Relaxed structures: Tl2CuNiF6

In Tl2CuNiF6, one Tl atom in 6 was replaced by Zn or Pb. All runs used one cell of 30 atoms, in which the atoms and the lattice relaxed.

Tl2CuNiF6 (P4/mmm), spin-polarized, not the ground state, relaxed in PBEsol (doubtful):
{"group": "P4/mmm", "cell": {"a": 4.069, "c": 8.143}, "sites": [["Cu", "1c", 0.5, 0.5, 0], ["F", "2e", 0, 0.5, 0.5], ["F", "2f", 0, 0.5, 0], ["F", "2h", 0.5, 0.5, 0.2571], ["Ni", "1d", 0.5, 0.5, 0.5], ["Tl", "2g", 0, 0, 0.2489]]}

Tl2CuNiF6 (P4/mmm), spin-polarized, not the ground state, relaxed in HSE06 (doubtful):
{"group": "P4/mmm", "cell": {"a": 4.032, "c": 8.75}, "sites": [["Cu", "1c", 0.5, 0.5, 0], ["F", "2e", 0, 0.5, 0.5], ["F", "2f", 0, 0.5, 0], ["F", "2h", 0.5, 0.5, 0.2646], ["Ni", "1d", 0.5, 0.5, 0.5], ["Tl", "2g", 0, 0, 0.2596]]}

Tl2CuNiF6 (P4/mmm), spin-polarized, not the ground state, relaxed in HSE03 (doubtful):
{"group": "P4/mmm", "cell": {"a": 4.033, "c": 8.754}, "sites": [["Cu", "1c", 0.5, 0.5, 0], ["F", "2e", 0, 0.5, 0.5], ["F", "2f", 0, 0.5, 0], ["F", "2h", 0.5, 0.5, 0.2647], ["Ni", "1d", 0.5, 0.5, 0.5], ["Tl", "2g", 0, 0, 0.2596]]}

Zn substituting for Tl in Tl2CuNiF6 (P4/mmm), 1 in 6, spin-polarized, not the ground state, relaxed in PBEsol (doubtful: the result may have an error that comes from the set-up or the analysis):
{"group": "Cmm2", "cell": {"a": 5.668, "b": 16.44, "c": 8.847}, "sites": [["Cu", "2b", 0, 0.5, 0.9908], ["Cu", "4e", 0, 0.1685, 0.0047], ["F", "2b", 0, 0.5, 0.2834], ["F", "2b", 0, 0.5, 0.7424], ["F", "4c", 0.25, 0.25, 0.0089], ["F", "4c", 0.25, 0.25, 0.4577], ["F", "4e", 0, 0.1054, 0.2721], ["F", "4e", 0, 0.1763, 0.7128], ["F", "8f", 0.2305, 0.0773, 0.0181], ["F", "8f", 0.2394, 0.4142, 0.5232], ["Ni", "2b", 0, 0.5, 0.5079], ["Ni", "4e", 0, 0.162, 0.4906], ["Tl", "2a", 0, 0, 0.7373], ["Tl", "4e", 0, 0.3328, 0.7509], ["Tl", "4e", 0, 0.342, 0.2564], ["Zn", "2a", 0, 0, 0.1645]]}

Zn substituting for Tl in Tl2CuNiF6 (P4/mmm), 1 in 6, spin-polarized, not the ground state, relaxed in r2SCAN (doubtful):
{"group": "Cmm2", "cell": {"a": 5.72, "b": 16.561, "c": 8.742}, "sites": [["Cu", "2b", 0, 0.5, 0.995], ["Cu", "4e", 0, 0.1683, 0.9974], ["F", "2b", 0, 0.5, 0.2745], ["F", "2b", 0, 0.5, 0.7447], ["F", "4c", 0.25, 0.25, 0.0077], ["F", "4c", 0.25, 0.25, 0.4696], ["F", "4e", 0, 0.106, 0.27], ["F", "4e", 0, 0.1729, 0.7241], ["F", "8f", 0.23, 0.077, 0.0171], ["F", "8f", 0.2404, 0.4145, 0.5189], ["Ni", "2b", 0, 0.5, 0.5073], ["Ni", "4e", 0, 0.162, 0.4939], ["Tl", "2a", 0, 0, 0.7354], ["Tl", "4e", 0, 0.3331, 0.7464], ["Tl", "4e", 0, 0.3416, 0.2581], ["Zn", "2a", 0, 0, 0.165]]}

Zn substituting for Tl in Tl2CuNiF6 (P4/mmm), 1 in 6, spin-polarized, not the ground state, relaxed in HSE03 (doubtful):
{"group": "Cmm2", "cell": {"a": 5.73, "b": 16.624, "c": 9.107}, "sites": [["Cu", "2b", 0, 0.5, 0.9878], ["Cu", "4e", 0, 0.1685, 0.0068], ["F", "2b", 0, 0.5, 0.2879], ["F", "2b", 0, 0.5, 0.743], ["F", "4c", 0.25, 0.25, 0.0091], ["F", "4c", 0.25, 0.25, 0.4616], ["F", "4e", 0, 0.1037, 0.2686], ["F", "4e", 0, 0.1756, 0.7128], ["F", "8f", 0.2302, 0.0773, 0.0185], ["F", "8f", 0.2417, 0.4143, 0.52], ["Ni", "2b", 0, 0.5, 0.5102], ["Ni", "4e", 0, 0.1628, 0.4941], ["Tl", "2a", 0, 0, 0.732], ["Tl", "4e", 0, 0.3328, 0.745], ["Tl", "4e", 0, 0.3452, 0.262], ["Zn", "2a", 0, 0, 0.1649]]}

Pb substituting for Tl in Tl2CuNiF6 (P4/mmm), 1 in 6, spin-polarized, not the ground state, relaxed in PBEsol:
{"group": "Cmm2", "cell": {"a": 5.728, "b": 17.125, "c": 8.334}, "sites": [["Cu", "2b", 0, 0.5, 0.0012], ["Cu", "4e", 0, 0.1666, 0.9999], ["F", "2b", 0, 0.5, 0.2623], ["F", "2b", 0, 0.5, 0.7381], ["F", "4c", 0.25, 0.25, 0.5011], ["F", "4c", 0.25, 0.25, 0.995], ["F", "4e", 0, 0.1582, 0.2617], ["F", "4e", 0, 0.1657, 0.7368], ["F", "8f", 0.2377, 0.0784, 0.4838], ["F", "8f", 0.2396, 0.0796, 0.0169], ["Ni", "2b", 0, 0.5, 0.5011], ["Ni", "4e", 0, 0.1661, 0.5], ["Pb", "2a", 0, 0, 0.2509], ["Tl", "2a", 0, 0, 0.7547], ["Tl", "4e", 0, 0.3299, 0.2472], ["Tl", "4e", 0, 0.3324, 0.7527]]}

Pb substituting for Tl in Tl2CuNiF6 (P4/mmm), 1 in 6, spin-polarized, not the ground state, relaxed in r2SCAN (doubtful):
{"group": "Cmm2", "cell": {"a": 5.697, "b": 17.04, "c": 8.586}, "sites": [["Cu", "2b", 0, 0.5, 0.0015], ["Cu", "4e", 0, 0.1664, 0.9988], ["F", "2b", 0, 0.5, 0.2673], ["F", "2b", 0, 0.5, 0.733], ["F", "4c", 0.25, 0.25, 0.4975], ["F", "4c", 0.25, 0.25, 0.9949], ["F", "4e", 0, 0.1554, 0.2659], ["F", "4e", 0, 0.1662, 0.7313], ["F", "8f", 0.2382, 0.0786, 0.4863], ["F", "8f", 0.2432, 0.0805, 0.0151], ["Ni", "2b", 0, 0.5, 0.5018], ["Ni", "4e", 0, 0.1665, 0.4995], ["Pb", "2a", 0, 0, 0.2638], ["Tl", "2a", 0, 0, 0.7565], ["Tl", "4e", 0, 0.3297, 0.2473], ["Tl", "4e", 0, 0.3323, 0.7502]]}

Pb substituting for Tl in Tl2CuNiF6 (P4/mmm), 1 in 6, spin-polarized, not the ground state, relaxed in HSE06 (doubtful):
{"group": "Cmm2", "cell": {"a": 5.716, "b": 17.129, "c": 8.944}, "sites": [["Cu", "2b", 0, 0.5, 0.0082], ["Cu", "4e", 0, 0.1657, 0.0017], ["F", "2b", 0, 0.5, 0.2743], ["F", "2b", 0, 0.5, 0.7228], ["F", "4c", 0.25, 0.25, 0.4916], ["F", "4c", 0.25, 0.25, 0.9972], ["F", "4e", 0, 0.1537, 0.2717], ["F", "4e", 0, 0.1663, 0.72], ["F", "8f", 0.2362, 0.0779, 0.4859], ["F", "8f", 0.2446, 0.421, 0.0107], ["Ni", "2b", 0, 0.5, 0.5018], ["Ni", "4e", 0, 0.1673, 0.4978], ["Pb", "2a", 0, 0, 0.2917], ["Tl", "2a", 0, 0, 0.7618], ["Tl", "4e", 0, 0.3288, 0.2445], ["Tl", "4e", 0, 0.3305, 0.7521]]}

Pb substituting for Tl in Tl2CuNiF6 (P4/mmm), 1 in 6, spin-polarized, not the ground state, relaxed in HSE03 (doubtful):
{"group": "Cmm2", "cell": {"a": 5.718, "b": 17.127, "c": 8.927}, "sites": [["Cu", "2b", 0, 0.5, 0.0074], ["Cu", "4e", 0, 0.1656, 0.0015], ["F", "2b", 0, 0.5, 0.274], ["F", "2b", 0, 0.5, 0.7231], ["F", "4c", 0.25, 0.25, 0.4921], ["F", "4c", 0.25, 0.25, 0.9972], ["F", "4e", 0, 0.1539, 0.2715], ["F", "4e", 0, 0.1664, 0.7208], ["F", "8f", 0.2361, 0.0779, 0.4857], ["F", "8f", 0.2469, 0.4202, 0.0105], ["Ni", "2b", 0, 0.5, 0.5018], ["Ni", "4e", 0, 0.1673, 0.498], ["Pb", "2a", 0, 0, 0.2909], ["Tl", "2a", 0, 0, 0.7625], ["Tl", "4e", 0, 0.3291, 0.2446], ["Tl", "4e", 0, 0.3309, 0.752]]}
